Relaxed surfaces of TaCZr2N2 (I4/mmm)

Miller indices refer to the conventional cell with roughly a = 3.2 Å, c = 13.6 Å. A slab's termination, or an adsorbate's site, needn't be the most stable one. Unless it was free, the lattice is the bulk crystal's, which may come from another functional.

A (001) slab (2 C, 4 N, 2 Ta and 4 Zr atoms), relaxed in r2SCAN:
12
Lattice="3.2052 0 0 0 3.2052 0 0 0 26.4503" pbc="T T F"
N 0 0 7.5
Zr 1.603 1.603 7.625
Ta 0 0 9.836
C 1.603 1.603 9.761
Zr 1.603 1.603 12.018
N 0 0 12.092
Zr 0 0 14.432
N 1.603 1.603 14.359
Ta 1.603 1.603 16.614
C 0 0 16.689
Zr 0 0 18.826
N 1.603 1.603 18.95
